Relaxed surfaces of Ag2Ga2TeS3 (C2)

Miller indices refer to the conventional cell with roughly a = 12.3 Å, b = 5.8 Å, c = 6.0 Å, beta = 117.0°. A slab's termination, or an adsorbate's site, needn't be the most stable one. Unless it was free, the lattice is the bulk crystal's, which may come from another functional.

A (001) slab (6 Ag, 6 Ga, 9 S and 3 Te atoms), relaxed in r2SCAN with the first 10 atoms held:
24
Lattice="5.7987 0 0 2.8993 6.063 0 0 0 29.5648" pbc="T T F"
S 4.142 1.739 11.65
Ag 5.807 3.505 12.557
Te 4.09 5.592 13.238
Ag 2.908 1.616 13.919
S 7.041 3.382 14.826
Ga 2.656 5.123 15.343
S 4.341 0.927 15.917
Ga 5.555 2.793 16.491
S 4.142 4.534 17.007
Ag 2.908 0.238 17.915
Te 3.509 2.94 7.473
Ag 5.611 1.54 8.08
Ag 5.375 4.301 8.957
S 1.346 0.495 9.571
Ga 2.761 2.35 9.883
S 7.265 4.157 10.582
Ga 8.434 6.059 11.158
Te 1.184 2.33 18.591
Ag 3.105 4.238 19.359
S 7.155 6.056 20.102
Ga 5.592 1.829 20.732
Ga 5.27 5.634 21.234
S 4.357 3.613 21.464
S 1.289 1.165 22.282

A (101) slab (12 Ag, 12 Ga, 18 S and 6 Te atoms), relaxed in r2SCAN:
48
Lattice="5.7987 0 0 0 15.8545 0 0 0 25.0288" pbc="T T F"
Te 3.794 4.607 6.91
S 4.196 0.292 6.973
S 4.48 12.371 7.24
S 4.156 8.767 7.731
Ag 5.257 2.444 7.754
Ga 5.179 14.452 7.839
Ag 5.395 6.468 7.98
Ga 5.317 10.572 8.269
Ag 3.104 1.002 9.166
Ga 2.785 4.704 9.24
S 1.405 10.524 9.447
Ag 3.097 12.469 9.377
S 1.319 2.876 9.457
Ga 2.705 8.565 9.499
Te 1.33 14.627 9.471
S 1.497 6.65 9.551
S 4.194 4.675 11.12
Ga 5.651 2.914 11.22
S 4.438 0.942 11.419
Te 4.154 8.773 11.645
Ag 5.789 10.992 11.59
S 4.251 13.06 11.638
Ga 5.68 14.884 11.617
Ag 0.146 6.568 11.743
Ag 3.046 5.492 13.286
Ag 2.889 1.069 13.439
Te 1.254 3.287 13.384
Ga 2.78 13.031 13.412
S 1.352 14.855 13.391
S 1.539 11.118 13.61
Ga 2.752 9.147 13.809
S 1.295 7.386 13.909
Ga 5.605 3.495 15.53
S 4.396 5.41 15.478
S 4.304 1.536 15.582
S 4.219 9.185 15.572
Te 4.23 13.288 15.558
Ag 0.198 15.446 15.652
Ga 5.685 7.356 15.789
Ag 0.205 11.058 15.863
Ga 2.418 1.488 16.76
Ag 2.496 5.592 17.049
Ga 2.28 13.463 17.189
S 1.257 3.294 17.298
Ag 2.358 9.617 17.275
S 1.581 15.544 17.789
Te 0.895 7.454 18.119
S 1.297 11.768 18.056

A (20-1) slab (6 Ag, 6 Ga, 9 S and 3 Te atoms), relaxed in r2SCAN with the first 8 atoms held:
24
Lattice="5.7987 0 0 2.8993 6.2749 0 0 0 28.8528" pbc="T T F"
S 4.142 3.769 12.376
Ga 2.656 2.04 12.74
Te 4.09 0 13.436
Ga 5.555 4.234 14.132
S 1.243 2.506 14.496
Ag 5.807 0.505 15.572
S 4.341 4.716 16.024
Ag 2.908 2.652 16.476
S 1.164 0.468 7.374
Te 4.168 2.864 7.886
Ga 2.996 5.078 8.319
Ga 2.701 1.001 8.935
S 6.926 5.406 9.489
Ag 5.512 3.329 10.255
S 1.493 1.555 10.832
Ag 2.921 5.808 11.293
S 4.149 0.666 17.537
Ga 5.588 5.204 17.892
Te 6.986 3.147 18.64
Ga 5.474 1.131 19.381
S 4.057 5.604 19.594
Ag 3.287 3.293 20.411
Ag 2.79 0.415 20.911
S 4.747 1.594 21.454

A (11-1) slab (6 Ag, 6 Ga, 9 S and 3 Te atoms), relaxed in r2SCAN with the first 8 atoms held:
24
Lattice="6.7206 0 0 -1.6966 6.7009 0 0 0 25.132" pbc="T T F"
Te 4.266 5.359 11.382
Ga 4.07 2.778 11.45
Ag 0.169 6.293 11.492
S 1.862 2.144 11.563
S 5.242 2.1 13.319
Ga 0.702 2.827 13.428
S 0.812 5.116 13.703
Ag 3.124 6.286 13.75
Te 1.652 2.117 6.589
S 4.335 5.699 7.436
Ag 3.772 3.237 7.842
Ga -0.393 6.693 7.847
Ag 0.934 2.742 9.185
S 1.013 5.52 9.174
Ga 3.149 6.374 9.254
S 5.085 1.945 9.567
Te 1.785 1.777 15.516
Ga -0.196 5.904 15.621
Ag 4.488 2.447 15.805
S 4.344 5.151 15.776
Ga 2.98 6.341 17.128
Ag 0.175 2.913 17.425
S 0.965 5.351 17.513
S 4.976 1.533 18.144
